Relaxed structures from a DFT study of these cases:
- MoCl5 adsorbed on a full inhibitor layer of 1,2,4-triazole (bound by triazole + OH* → C2H2N3* + H2O; 2.7 per nm²) on amorphous Al2O3 with 7.2 OH per nm²
- the reaction MoCl5 → MoCl4* + Cl* at a full inhibitor layer of 1,2,4-triazole (bound by triazole + OH* → C2H2N3* + H2O; 2.7 per nm²) on amorphous Al2O3 with 7.2 OH per nm²
- the reaction O-H* + MoCl5 → O-MoCl4* + HCl at a full inhibitor layer of 1,2,4-triazole (bound by triazole + OH* → C2H2N3* + H2O; 2.7 per nm²) on amorphous Al2O3 with 7.2 OH per nm²
- the reaction [C2H2N3]H* + MoCl5 → [C2H2N3]MoCl4* + HCl at a full inhibitor layer of 1,2,4-triazole (bound by triazole + OH* → C2H2N3* + H2O; 2.7 per nm²) on amorphous Al2O3 with 7.2 OH per nm²
- MoCl5 adsorbed on a full inhibitor layer of 1,2,4-triazole (bound by triazole + OH* → C2H2N3* + H2O; 2.7 per nm²), less one molecule per cell, on amorphous Al2O3 with 7.2 OH per nm²
- the reaction O-H* + MoCl5 → O-MoCl4* + HCl at a full inhibitor layer of 1,2,4-triazole (bound by triazole + OH* → C2H2N3* + H2O; 2.7 per nm²), less one molecule per cell, on amorphous Al2O3 with 7.2 OH per nm²
- the reaction [C2H2N3]H* + MoCl5 → [C2H2N3]MoCl4* + HCl at a full inhibitor layer of 1,2,4-triazole (bound by triazole + OH* → C2H2N3* + H2O; 2.7 per nm²), less one molecule per cell, on amorphous Al2O3 with 7.2 OH per nm²

They can include metastable forms and reference structures, such as a clean host or a free molecule. Learned potentials proposed many of the starting structures, and made any amorphous part.

A slab (Al36C6Cl5H17MoN9O58, net moment 1 μB), relaxed in r2SCAN+rVV10 with the first 52 atoms held:
132
Lattice="10.3634 0 0 -0.0736 10.699 0 0 0 30" pbc="T T F"
H 0.559 4.656 6
H 9.607 0.713 6.199
H 5.632 10.403 6.731
O 0.467 5.129 6.829
O 9.748 10.666 6.761
H 9.216 6.821 7.071
O 5.081 10.394 7.52
H 5.85 3.325 7.611
H 1.074 0.032 7.696
O 8.667 6.339 7.703
O 9.895 2.857 7.856
O 7.309 9.059 7.923
O 7.394 1.112 8.008
O 5.21 2.731 8.013
O 2.407 3.369 8.13
Al 9.449 4.684 8.081
Al 1.776 5.05 8.104
O 2.843 6.349 8.106
Al 8.641 10.293 8.097
O 1.708 0.529 8.281
Al 1.059 2.227 8.485
Al 5.694 1.061 8.626
O 7.882 4.029 8.639
O 9.609 8.793 8.656
Al 8.473 2.212 8.85
Al 5.698 9.097 8.78
Al 8.071 7.672 8.858
O 3.776 9.044 9.201
Al 3.864 3.176 9.336
O 0.419 4.942 9.326
O 9.387 0.712 9.424
Al 3.141 7.388 9.432
O 4.031 1.361 9.509
O 6.329 7.542 9.528
Al 2.936 10.63 9.5
O 5.972 10.427 9.972
Al 6.879 4.149 10.114
O 0.801 2.328 10.245
O 5.134 4.168 10.174
Al 10.305 8.272 10.16
O 1.593 7.613 10.329
O 9.011 7.104 10.36
O 7.605 2.534 10.503
O 2.728 4.054 10.619
Al 0.226 0.58 10.739
O 4.096 6.629 10.674
Al 0.954 4.024 10.781
O 1.936 10.629 10.955
O 7.274 5.504 11.122
Al 5.875 6.843 11.183
O 9.971 9.604 11.252
Al 4.009 4.947 11.604
Al 8.874 5.927 11.704
Al 5.932 10.146 11.657
O 10.081 4.59 11.959
Al 8.064 1.812 12.076
Al 1.988 7.297 12.1
O 6.382 8.426 12.142
O 9.787 1.321 12.213
O 7.074 0.46 12.535
O 4.42 10.528 12.542
O 2.466 5.66 12.555
O 5.226 5.965 12.611
O 4.554 3.535 12.709
Al 2.553 10.419 12.692
O 0.279 7.543 12.775
Al 10.059 9.237 12.929
O 2.756 8.555 13.07
O 7.657 3.09 13.186
O 2.337 1.467 13.3
O 8.686 6.025 13.52
O 0.896 10.278 13.56
Al 0.445 1.289 13.713
Al 6.036 3.3 13.746
Al 3.535 2.603 13.802
Al 9.772 4.4 13.825
Al 7.023 8.479 13.804
O 8.736 8.966 14.075
Al 5.186 0.162 14.165
O 0.223 2.921 14.333
Al 2.351 5.325 14.297
Al 5.165 6.098 14.319
O 5.088 1.88 14.472
Al 10.096 7.033 14.494
O 0.657 5.531 14.572
O 6.533 7.117 14.747
O 3.532 6.588 14.832
O 6.47 9.887 14.753
O 2.929 3.818 14.865
O 6.097 4.68 14.854
Al 2.891 8.323 14.923
O 9.435 0.91 15.034
O 3.703 10.03 14.999
Al 7.659 5.646 15.143
O 1.06 8.091 15.286
O 8.742 4.231 15.361
Al 8.096 10.439 15.35
Al 9.416 2.622 15.749
O 8.929 6.811 15.877
H 2.124 3.254 16.021
H 3.753 10.166 16.01
H 0.884 8.435 16.176
N 7.285 0.986 16.587
H 9.306 6.573 16.734
O 8.491 9.38 16.847
N 7.948 2.125 16.933
N 3.288 8.306 16.852
N 1.708 2.959 16.967
N 0.378 2.794 17.181
H 5.491 0.134 17.319
C 6.2 0.949 17.359
N 3.761 9.442 17.446
Cl 6.326 5.777 17.554
H 2.828 6.389 17.647
C 3.174 7.396 17.829
C 7.211 2.693 17.886
Cl 0.8 10.021 18.12
N 6.109 1.998 18.181
C 2.319 2.955 18.151
H 3.39 3.067 18.252
H 6.689 6.819 18.315
H 7.495 3.618 18.359
C 0.281 2.691 18.511
Mo 9.032 9.186 18.469
C 3.898 9.129 18.728
Cl 10.015 7.12 18.818
H 9.701 2.526 19.001
N 3.547 7.864 19.016
N 1.451 2.786 19.145
Cl 7.104 8.289 19.494
H 4.259 9.839 19.458
Cl 8.756 0.222 19.901

A slab (Al36C6Cl4H16MoN9O58, net moment 1 μB), relaxed in r2SCAN+rVV10 with the first 52 atoms held:
130
Lattice="10.3634 0 0 -0.0736 10.699 0 0 0 30" pbc="T T F"
H 0.559 4.656 6
H 9.607 0.713 6.199
H 5.632 10.403 6.731
O 0.467 5.129 6.829
O 9.748 10.666 6.761
H 9.216 6.821 7.071
O 5.081 10.394 7.52
H 5.85 3.325 7.611
H 1.074 0.032 7.696
O 8.667 6.339 7.703
O 9.895 2.857 7.856
O 7.309 9.059 7.923
O 7.394 1.112 8.008
O 5.21 2.731 8.013
O 2.407 3.369 8.13
Al 9.449 4.684 8.081
Al 1.776 5.05 8.104
O 2.843 6.349 8.106
Al 8.641 10.293 8.097
O 1.708 0.529 8.281
Al 1.059 2.227 8.485
Al 5.694 1.061 8.626
O 7.882 4.029 8.639
O 9.609 8.793 8.656
Al 8.473 2.212 8.85
Al 5.698 9.097 8.78
Al 8.071 7.672 8.858
O 3.776 9.044 9.201
Al 3.864 3.176 9.336
O 0.419 4.942 9.326
O 9.387 0.712 9.424
Al 3.141 7.388 9.432
O 4.031 1.361 9.509
O 6.329 7.542 9.528
Al 2.936 10.63 9.5
O 5.972 10.427 9.972
Al 6.879 4.149 10.114
O 0.801 2.328 10.245
O 5.134 4.168 10.174
Al 10.305 8.272 10.16
O 1.593 7.613 10.329
O 9.011 7.104 10.36
O 7.605 2.534 10.503
O 2.728 4.054 10.619
Al 0.226 0.58 10.739
O 4.096 6.629 10.674
Al 0.954 4.024 10.781
O 1.936 10.629 10.955
O 7.274 5.504 11.122
Al 5.875 6.843 11.183
O 9.971 9.604 11.252
Al 4.009 4.947 11.604
Al 8.879 5.92 11.682
Al 5.925 10.141 11.652
O 10.089 4.591 11.956
Al 8.04 1.812 12.086
Al 1.991 7.3 12.099
O 6.381 8.424 12.141
O 9.765 1.317 12.205
O 4.42 10.537 12.519
O 7.043 0.463 12.553
O 2.482 5.671 12.575
O 5.235 5.971 12.621
O 4.53 3.561 12.738
Al 2.561 10.432 12.715
O 0.285 7.555 12.767
Al 10.053 9.245 12.928
O 2.76 8.555 13.064
O 7.614 3.089 13.189
O 2.313 1.494 13.286
O 8.688 6.032 13.479
O 0.89 10.283 13.564
Al 0.425 1.286 13.702
Al 3.503 2.624 13.826
Al 6.009 3.318 13.773
Al 9.812 4.413 13.817
Al 7.021 8.48 13.802
Al 5.204 0.187 14.136
O 8.737 8.938 14.076
O 0.198 2.91 14.325
Al 2.361 5.351 14.324
Al 5.16 6.115 14.33
O 5.068 1.897 14.48
Al 10.097 7.056 14.473
O 0.659 5.547 14.561
O 6.537 7.12 14.762
O 6.454 9.871 14.76
O 2.902 3.835 14.901
O 6.097 4.705 14.896
O 3.543 6.62 14.87
Al 2.881 8.358 14.913
O 3.619 10.125 14.894
O 9.37 0.9 14.996
Al 7.686 5.654 15.034
O 8.744 4.249 15.324
O 1.058 8.093 15.283
Al 8.086 10.401 15.406
Al 9.327 2.606 15.688
O 8.92 6.792 15.836
H 3.411 10.395 15.847
H 2.008 3.243 16.06
H 0.935 8.138 16.246
N 7.212 0.956 16.587
H 9.339 6.485 16.656
N 7.77 2.185 16.78
N 3.251 8.494 16.822
O 8.591 9.396 16.88
N 1.596 2.84 16.955
N 0.273 2.599 17.137
H 5.39 0.123 17.285
C 6.056 0.973 17.252
N 3.079 9.754 17.355
C 6.904 2.858 17.542
H 3.64 6.616 17.735
N 5.825 2.14 17.86
H 7.084 3.875 17.857
C 3.472 7.675 17.86
C 2.228 2.561 18.094
H 3.3 2.662 18.203
C 0.195 2.179 18.404
Cl 0.146 7.208 18.356
Mo 8.623 8.659 18.449
Cl 7.358 6.704 18.523
C 3.212 9.58 18.666
H 9.62 1.895 18.853
N 1.376 2.139 19.026
N 3.461 8.309 19.027
H 3.12 10.399 19.364
Cl 6.85 9.629 19.514
Cl 9.964 9.891 19.822

A slab (Al36C6Cl5H17MoN9O58, net moment 1 μB), relaxed in r2SCAN+rVV10 with the first 52 atoms held:
132
Lattice="10.3634 0 0 -0.0736 10.699 0 0 0 30" pbc="T T F"
H 0.559 4.656 6
H 9.607 0.713 6.199
H 5.632 10.403 6.731
O 0.467 5.129 6.829
O 9.748 10.666 6.761
H 9.216 6.821 7.071
O 5.081 10.394 7.52
H 5.85 3.325 7.611
H 1.074 0.032 7.696
O 8.667 6.339 7.703
O 9.895 2.857 7.856
O 7.309 9.059 7.923
O 7.394 1.112 8.008
O 5.21 2.731 8.013
O 2.407 3.369 8.13
Al 9.449 4.684 8.081
Al 1.776 5.05 8.104
O 2.843 6.349 8.106
Al 8.641 10.293 8.097
O 1.708 0.529 8.281
Al 1.059 2.227 8.485
Al 5.694 1.061 8.626
O 7.882 4.029 8.639
O 9.609 8.793 8.656
Al 8.473 2.212 8.85
Al 5.698 9.097 8.78
Al 8.071 7.672 8.858
O 3.776 9.044 9.201
Al 3.864 3.176 9.336
O 0.419 4.942 9.326
O 9.387 0.712 9.424
Al 3.141 7.388 9.432
O 4.031 1.361 9.509
O 6.329 7.542 9.528
Al 2.936 10.63 9.5
O 5.972 10.427 9.972
Al 6.879 4.149 10.114
O 0.801 2.328 10.245
O 5.134 4.168 10.174
Al 10.305 8.272 10.16
O 1.593 7.613 10.329
O 9.011 7.104 10.36
O 7.605 2.534 10.503
O 2.728 4.054 10.619
Al 0.226 0.58 10.739
O 4.096 6.629 10.674
Al 0.954 4.024 10.781
O 1.936 10.629 10.955
O 7.274 5.504 11.122
Al 5.875 6.843 11.183
O 9.971 9.604 11.252
Al 4.009 4.947 11.604
Al 5.888 10.123 11.638
Al 8.888 5.924 11.699
O 10.087 4.573 11.955
Al 7.988 1.821 12.099
Al 1.992 7.283 12.084
O 9.713 1.319 12.199
O 6.37 8.444 12.175
O 4.393 10.557 12.485
O 6.897 0.525 12.596
O 2.49 5.655 12.591
O 5.245 5.961 12.617
O 0.295 7.476 12.706
Al 2.557 10.431 12.706
O 4.465 3.595 12.806
Al 10.104 9.172 12.907
O 2.732 8.565 13.042
O 7.56 3.13 13.148
O 2.297 1.489 13.298
O 8.667 5.966 13.498
O 0.865 10.296 13.555
Al 0.351 1.285 13.698
Al 3.51 2.56 13.84
Al 5.994 3.363 13.797
Al 9.783 4.391 13.822
Al 7.076 8.508 13.84
Al 5.343 0.225 14.043
O 8.817 8.722 13.988
O 0.236 2.915 14.344
Al 2.314 5.451 14.339
Al 5.171 6.16 14.322
O 5.073 1.909 14.505
Al 10.019 7.081 14.491
O 0.619 5.552 14.562
O 3.547 6.652 14.844
O 6.528 7.155 14.783
O 6.573 9.944 14.797
O 6.073 4.736 14.926
Al 2.845 8.388 14.904
O 3.768 10.063 14.869
O 9.289 0.952 15.006
O 2.913 3.865 14.951
Al 7.693 5.643 15.073
O 1.031 8.091 15.226
O 8.719 4.18 15.315
H 3.497 10.54 15.708
Al 8.071 10.483 15.663
Al 9.463 2.616 15.813
H 0.867 0.096 15.946
H 2.657 3.695 15.874
O 8.883 6.764 15.901
H 0.955 8.21 16.222
H 8.658 7.623 16.347
C 1.366 0.879 16.495
O 8.644 9.217 16.715
N 2.673 0.856 16.788
N 3.035 8.488 16.836
N 7.364 1.03 16.91
N 0.735 1.963 16.953
N 8.005 2.229 17.063
H 5.1 8.634 17.302
C 2.836 1.965 17.512
N 1.701 2.656 17.645
N 1.91 8.547 17.609
H 8.76 9.404 17.649
C 6.292 1.086 17.702
Cl 10.236 4.925 17.73
C 4.077 8.66 17.657
H 5.593 0.266 17.799
C 7.265 2.92 17.929
H 3.769 2.286 17.956
Cl 3.133 5.29 18.043
H 7.538 3.913 18.253
N 6.189 2.247 18.35
C 2.367 8.758 18.837
N 3.71 8.836 18.922
Mo 1.428 4.214 19.265
H 1.708 8.855 19.686
Cl 10.247 2.754 20.18
Cl 3.054 3.094 20.407
Cl 1.029 5.927 20.653

A slab (Al36C6Cl4H16MoN9O58, net moment 1 μB), relaxed in r2SCAN+rVV10 with the first 52 atoms held:
130
Lattice="10.3634 0 0 -0.0736 10.699 0 0 0 30" pbc="T T F"
H 0.559 4.656 6
H 9.607 0.713 6.199
H 5.632 10.403 6.731
O 0.467 5.129 6.829
O 9.748 10.666 6.761
H 9.216 6.821 7.071
O 5.081 10.394 7.52
H 5.85 3.325 7.611
H 1.074 0.032 7.696
O 8.667 6.339 7.703
O 9.895 2.857 7.856
O 7.309 9.059 7.923
O 7.394 1.112 8.008
O 5.21 2.731 8.013
O 2.407 3.369 8.13
Al 9.449 4.684 8.081
Al 1.776 5.05 8.104
O 2.843 6.349 8.106
Al 8.641 10.293 8.097
O 1.708 0.529 8.281
Al 1.059 2.227 8.485
Al 5.694 1.061 8.626
O 7.882 4.029 8.639
O 9.609 8.793 8.656
Al 8.473 2.212 8.85
Al 5.698 9.097 8.78
Al 8.071 7.672 8.858
O 3.776 9.044 9.201
Al 3.864 3.176 9.336
O 0.419 4.942 9.326
O 9.387 0.712 9.424
Al 3.141 7.388 9.432
O 4.031 1.361 9.509
O 6.329 7.542 9.528
Al 2.936 10.63 9.5
O 5.972 10.427 9.972
Al 6.879 4.149 10.114
O 0.801 2.328 10.245
O 5.134 4.168 10.174
Al 10.305 8.272 10.16
O 1.593 7.613 10.329
O 9.011 7.104 10.36
O 7.605 2.534 10.503
O 2.728 4.054 10.619
Al 0.226 0.58 10.739
O 4.096 6.629 10.674
Al 0.954 4.024 10.781
O 1.936 10.629 10.955
O 7.274 5.504 11.122
Al 5.875 6.843 11.183
O 9.971 9.604 11.252
Al 4.009 4.947 11.604
Al 5.9 10.133 11.64
Al 8.882 5.925 11.689
O 10.095 4.598 11.955
Al 8.009 1.822 12.099
Al 1.983 7.293 12.102
O 9.732 1.313 12.19
O 6.375 8.436 12.15
O 4.401 10.541 12.492
O 6.931 0.518 12.587
O 2.487 5.674 12.586
O 5.242 5.968 12.624
O 4.545 3.542 12.718
Al 2.564 10.444 12.707
O 0.279 7.531 12.762
Al 10.069 9.224 12.924
O 2.735 8.573 13.053
O 7.614 3.107 13.202
O 2.315 1.504 13.291
O 8.686 6.005 13.495
O 0.88 10.301 13.561
Al 0.412 1.302 13.661
Al 3.502 2.646 13.843
Al 6.004 3.34 13.778
Al 9.82 4.434 13.819
Al 7.024 8.497 13.815
O 8.748 8.892 14.039
Al 5.298 0.237 14.055
O 0.189 2.918 14.298
Al 2.364 5.365 14.35
Al 5.15 6.123 14.332
O 5.079 1.913 14.503
Al 10.083 7.073 14.512
O 0.656 5.566 14.581
O 6.521 7.14 14.78
O 6.49 9.905 14.776
O 2.988 3.889 14.9
O 6.109 4.724 14.913
O 3.545 6.672 14.862
Al 2.841 8.386 14.899
O 3.698 10.1 14.881
O 9.312 0.916 14.957
Al 7.698 5.671 15.043
O 1.027 8.134 15.27
O 8.766 4.25 15.355
Al 8.112 10.368 15.491
Al 9.354 2.594 15.668
H 3.42 10.59 15.692
O 8.901 6.803 15.893
H 0.697 0.123 16.326
H 8.679 7.673 16.33
H 0.939 8.267 16.25
C 1.222 1.001 16.67
O 8.66 9.222 16.71
N 7.315 0.944 16.761
N 2.563 1.057 16.817
N 7.855 2.194 16.843
N 3.069 8.486 16.856
N 0.601 2.145 16.954
C 2.767 2.299 17.226
H 5.155 8.508 17.241
N 1.611 2.988 17.368
C 6.205 0.983 17.497
H 3.738 2.71 17.465
H 5.553 0.13 17.621
C 7.028 2.897 17.617
C 4.15 8.576 17.639
H 8.542 9.453 17.632
N 1.98 8.584 17.672
H 7.2 3.935 17.85
Cl 9.999 5.158 18.01
N 5.989 2.182 18.054
Cl 3.317 5.322 18.109
Mo 1.474 4.39 18.936
C 2.494 8.735 18.889
N 3.842 8.734 18.926
H 1.872 8.847 19.764
Cl 1.409 2.624 20.31
Cl 1.403 5.842 20.699

A slab (Al36C4Cl5H16MoN6O59, net moment 1 μB), relaxed in r2SCAN+rVV10 with the first 52 atoms held:
127
Lattice="10.3634 0 0 -0.0736 10.699 0 0 0 30" pbc="T T F"
H 0.559 4.656 6
H 9.607 0.713 6.199
H 5.632 10.403 6.731
O 0.467 5.129 6.829
O 9.748 10.666 6.761
H 9.216 6.821 7.071
O 5.081 10.394 7.52
H 5.85 3.325 7.611
H 1.074 0.032 7.696
O 8.667 6.339 7.703
O 9.895 2.857 7.856
O 7.309 9.059 7.923
O 7.394 1.112 8.008
O 5.21 2.731 8.013
O 2.407 3.369 8.13
Al 9.449 4.684 8.081
Al 1.776 5.05 8.104
O 2.843 6.349 8.106
Al 8.641 10.293 8.097
O 1.708 0.529 8.281
Al 1.059 2.227 8.485
Al 5.694 1.061 8.626
O 7.882 4.029 8.639
O 9.609 8.793 8.656
Al 8.473 2.212 8.85
Al 5.698 9.097 8.78
Al 8.071 7.672 8.858
O 3.776 9.044 9.201
Al 3.864 3.176 9.336
O 0.419 4.942 9.326
O 9.387 0.712 9.424
Al 3.141 7.388 9.432
O 4.031 1.361 9.509
O 6.329 7.542 9.528
Al 2.936 10.63 9.5
O 5.972 10.427 9.972
Al 6.879 4.149 10.114
O 0.801 2.328 10.245
O 5.134 4.168 10.174
Al 10.305 8.272 10.16
O 1.593 7.613 10.329
O 9.011 7.104 10.36
O 7.605 2.534 10.503
O 2.728 4.054 10.619
Al 0.226 0.58 10.739
O 4.096 6.629 10.674
Al 0.954 4.024 10.781
O 1.936 10.629 10.955
O 7.274 5.504 11.122
Al 5.875 6.843 11.183
O 9.971 9.604 11.252
Al 4.009 4.947 11.604
Al 5.871 10.12 11.64
Al 8.885 5.924 11.69
O 10.09 4.583 11.954
Al 7.994 1.816 12.103
Al 2.005 7.287 12.09
O 9.716 1.295 12.22
O 6.37 8.446 12.17
O 4.382 10.537 12.522
O 6.877 0.533 12.59
O 2.497 5.663 12.574
O 5.244 5.965 12.61
O 0.322 7.502 12.723
Al 2.542 10.45 12.703
O 4.506 3.566 12.764
Al 10.098 9.186 12.905
O 2.747 8.571 13.057
O 7.585 3.095 13.199
O 2.304 1.479 13.335
O 8.675 5.999 13.481
O 0.87 10.284 13.569
Al 0.364 1.27 13.736
Al 5.992 3.35 13.795
Al 9.803 4.433 13.824
Al 7.082 8.515 13.834
Al 3.489 2.622 13.867
Al 5.364 0.247 14.038
O 8.824 8.705 13.979
O 0.169 2.908 14.336
Al 2.331 5.354 14.318
Al 5.17 6.14 14.31
O 5.069 1.91 14.511
Al 10.029 7.102 14.482
O 0.636 5.584 14.56
O 3.541 6.622 14.844
O 6.516 7.162 14.773
O 6.58 9.947 14.784
O 2.872 3.844 14.923
O 6.093 4.741 14.912
Al 2.869 8.365 14.884
O 3.798 9.996 14.96
O 9.305 0.926 15.087
Al 7.694 5.697 15.055
O 8.732 4.279 15.32
O 1.073 8.117 15.27
Al 9.309 2.656 15.714
Al 8.021 10.504 15.719
O 8.9 6.803 15.907
H 3.663 10.35 15.859
H 1.968 3.384 16.126
H 0.898 8.2 16.227
H 8.631 7.662 16.331
N 7.176 1.101 16.819
H 3.541 7.223 16.798
O 3.257 8.15 16.795
O 8.472 9.221 16.786
N 7.749 2.338 16.852
N 1.517 3.126 17.058
N 0.219 2.763 17.194
C 6.033 1.213 17.496
H 9.06 9.352 17.535
H 5.365 0.38 17.642
C 6.912 3.103 17.554
Cl 2.603 0.006 17.733
H 7.116 4.143 17.756
N 5.831 2.443 17.977
C 2.077 3.119 18.265
H 3.122 3.346 18.417
Cl 0.627 8.138 18.419
C 0.08 2.56 18.509
Mo 2.938 8.622 18.758
H 9.503 2.257 18.94
Cl 3.227 6.342 19.051
Cl 5.193 8.978 19.051
N 1.2 2.769 19.204
Cl 2.512 9.262 20.864

A slab (Al36C4Cl5H16MoN6O59, net moment 1 μB), relaxed in r2SCAN+rVV10 with the first 52 atoms held:
127
Lattice="10.3634 0 0 -0.0736 10.699 0 0 0 30" pbc="T T F"
H 0.559 4.656 6
H 9.607 0.713 6.199
H 5.632 10.403 6.731
O 0.467 5.129 6.829
O 9.748 10.666 6.761
H 9.216 6.821 7.071
O 5.081 10.394 7.52
H 5.85 3.325 7.611
H 1.074 0.032 7.696
O 8.667 6.339 7.703
O 9.895 2.857 7.856
O 7.309 9.059 7.923
O 7.394 1.112 8.008
O 5.21 2.731 8.013
O 2.407 3.369 8.13
Al 9.449 4.684 8.081
Al 1.776 5.05 8.104
O 2.843 6.349 8.106
Al 8.641 10.293 8.097
O 1.708 0.529 8.281
Al 1.059 2.227 8.485
Al 5.694 1.061 8.626
O 7.882 4.029 8.639
O 9.609 8.793 8.656
Al 8.473 2.212 8.85
Al 5.698 9.097 8.78
Al 8.071 7.672 8.858
O 3.776 9.044 9.201
Al 3.864 3.176 9.336
O 0.419 4.942 9.326
O 9.387 0.712 9.424
Al 3.141 7.388 9.432
O 4.031 1.361 9.509
O 6.329 7.542 9.528
Al 2.936 10.63 9.5
O 5.972 10.427 9.972
Al 6.879 4.149 10.114
O 0.801 2.328 10.245
O 5.134 4.168 10.174
Al 10.305 8.272 10.16
O 1.593 7.613 10.329
O 9.011 7.104 10.36
O 7.605 2.534 10.503
O 2.728 4.054 10.619
Al 0.226 0.58 10.739
O 4.096 6.629 10.674
Al 0.954 4.024 10.781
O 1.936 10.629 10.955
O 7.274 5.504 11.122
Al 5.875 6.843 11.183
O 9.971 9.604 11.252
Al 4.009 4.947 11.604
Al 5.882 10.117 11.635
Al 8.882 5.927 11.693
O 10.091 4.593 11.955
Al 8.002 1.819 12.099
Al 1.999 7.288 12.1
O 9.721 1.299 12.207
O 6.386 8.44 12.157
O 4.392 10.539 12.503
O 6.883 0.536 12.588
O 2.5 5.665 12.59
O 5.248 5.97 12.615
O 0.307 7.52 12.747
Al 2.554 10.45 12.698
O 4.521 3.569 12.757
Al 10.094 9.204 12.916
O 2.754 8.573 13.054
O 7.596 3.096 13.198
O 2.316 1.491 13.314
O 8.678 6.023 13.486
O 0.887 10.293 13.554
Al 0.388 1.281 13.71
Al 6.003 3.355 13.793
Al 9.815 4.441 13.823
Al 7.067 8.497 13.822
Al 3.501 2.628 13.855
Al 5.384 0.264 14.012
O 8.804 8.814 14.035
O 0.176 2.914 14.314
Al 5.168 6.135 14.318
Al 2.352 5.36 14.351
O 5.083 1.917 14.506
Al 10.067 7.095 14.515
O 0.651 5.584 14.558
O 3.552 6.645 14.846
O 6.517 7.159 14.787
O 6.557 9.924 14.762
O 2.887 3.837 14.926
O 6.102 4.74 14.912
Al 2.877 8.369 14.887
O 3.782 10.052 14.917
O 9.343 0.902 15.015
Al 7.703 5.692 15.06
O 8.738 4.268 15.318
O 1.079 8.151 15.268
Al 8.124 10.386 15.581
Al 9.297 2.625 15.67
H 3.72 10.349 15.835
O 8.916 6.789 15.904
H 1.986 3.231 16.09
H 0.844 8.494 16.152
H 8.677 7.644 16.362
O 8.559 9.161 16.741
N 7.296 0.939 16.781
N 7.727 2.231 16.771
H 4.278 7.979 16.768
O 3.39 8.368 16.761
N 1.556 2.838 16.982
N 0.226 2.625 17.142
C 6.188 0.931 17.52
C 6.845 2.911 17.506
H 5.629 0.028 17.717
H 6.931 3.972 17.679
H 8.702 9.381 17.662
Cl 1.584 6.157 17.772
N 5.87 2.14 17.994
Cl 1.038 9.504 18.085
C 2.149 2.656 18.162
H 3.216 2.773 18.299
C 0.108 2.307 18.435
Mo 2.719 7.962 18.685
Cl 4.721 6.761 18.793
H 9.516 2.068 18.875
N 1.267 2.315 19.097
Cl 3.887 9.8 19.484
Cl 1.9 7.419 20.711

A slab (Al36C4Cl5H16MoN6O59, net moment 1 μB), relaxed in r2SCAN+rVV10 with the first 52 atoms held:
127
Lattice="10.3634 0 0 -0.0736 10.699 0 0 0 30" pbc="T T F"
H 0.559 4.656 6
H 9.607 0.713 6.199
H 5.632 10.403 6.731
O 0.467 5.129 6.829
O 9.748 10.666 6.761
H 9.216 6.821 7.071
O 5.081 10.394 7.52
H 5.85 3.325 7.611
H 1.074 0.032 7.696
O 8.667 6.339 7.703
O 9.895 2.857 7.856
O 7.309 9.059 7.923
O 7.394 1.112 8.008
O 5.21 2.731 8.013
O 2.407 3.369 8.13
Al 9.449 4.684 8.081
Al 1.776 5.05 8.104
O 2.843 6.349 8.106
Al 8.641 10.293 8.097
O 1.708 0.529 8.281
Al 1.059 2.227 8.485
Al 5.694 1.061 8.626
O 7.882 4.029 8.639
O 9.609 8.793 8.656
Al 8.473 2.212 8.85
Al 5.698 9.097 8.78
Al 8.071 7.672 8.858
O 3.776 9.044 9.201
Al 3.864 3.176 9.336
O 0.419 4.942 9.326
O 9.387 0.712 9.424
Al 3.141 7.388 9.432
O 4.031 1.361 9.509
O 6.329 7.542 9.528
Al 2.936 10.63 9.5
O 5.972 10.427 9.972
Al 6.879 4.149 10.114
O 0.801 2.328 10.245
O 5.134 4.168 10.174
Al 10.305 8.272 10.16
O 1.593 7.613 10.329
O 9.011 7.104 10.36
O 7.605 2.534 10.503
O 2.728 4.054 10.619
Al 0.226 0.58 10.739
O 4.096 6.629 10.674
Al 0.954 4.024 10.781
O 1.936 10.629 10.955
O 7.274 5.504 11.122
Al 5.875 6.843 11.183
O 9.971 9.604 11.252
Al 4.009 4.947 11.604
Al 8.882 5.878 11.642
Al 5.897 10.132 11.635
O 10.068 4.55 11.935
Al 8.03 1.846 12.105
Al 2.05 7.321 12.109
O 9.739 1.28 12.23
O 6.38 8.451 12.159
O 4.415 10.602 12.484
O 6.894 0.575 12.583
O 2.479 5.673 12.563
O 5.251 5.958 12.6
Al 2.586 10.483 12.718
O 4.534 3.573 12.76
O 0.409 7.599 12.831
Al 10.114 9.241 12.918
O 2.845 8.608 13.052
O 7.66 3.137 13.218
O 2.301 1.51 13.342
O 8.661 6.029 13.389
O 0.893 10.295 13.655
Al 0.374 1.324 13.758
Al 6.036 3.384 13.799
Al 9.62 4.451 13.846
Al 7.077 8.448 13.823
Al 3.515 2.646 13.87
Al 5.457 0.305 13.988
O 8.831 8.737 13.996
Al 2.272 5.372 14.313
Al 5.182 6.085 14.304
Al 9.831 7.014 14.341
O 0.074 2.96 14.351
O 5.117 1.942 14.506
O 0.572 5.624 14.551
O 6.622 9.924 14.728
O 3.547 6.606 14.788
O 6.474 7.157 14.794
Al 3.195 8.384 14.847
O 2.815 3.847 14.898
O 3.897 10.114 14.876
O 9.32 0.933 15.046
O 6.033 4.701 14.962
O 8.632 4.315 15.433
H 1.114 9.307 15.501
Al 8.123 10.406 15.616
Al 9.224 2.659 15.734
Al 7.493 5.711 15.662
O 1.573 8.478 15.72
H 3.74 10.475 15.765
O 8.944 6.845 15.887
H 1.905 3.353 16.069
H 8.795 7.713 16.361
O 3.897 8.268 16.697
O 8.771 9.223 16.698
N 7.261 0.873 16.824
N 7.691 2.166 16.881
N 1.473 3.071 17.01
H 4.644 7.696 16.965
N 0.173 2.741 17.187
Cl 2.34 0.007 17.456
Cl 1.808 6.222 17.526
C 6.171 0.809 17.586
Cl 6.521 6.178 17.63
H 8.91 9.401 17.63
C 6.823 2.79 17.684
H 5.545 10.588 17.725
Mo 2.269 8.399 17.849
H 6.898 3.841 17.922
N 5.862 1.982 18.144
C 2.069 3.055 18.202
H 3.122 3.262 18.325
C 0.068 2.541 18.506
H 9.496 2.26 18.965
Cl 0.355 8.651 19.107
N 1.213 2.726 19.167
Cl 3.588 8.441 19.657
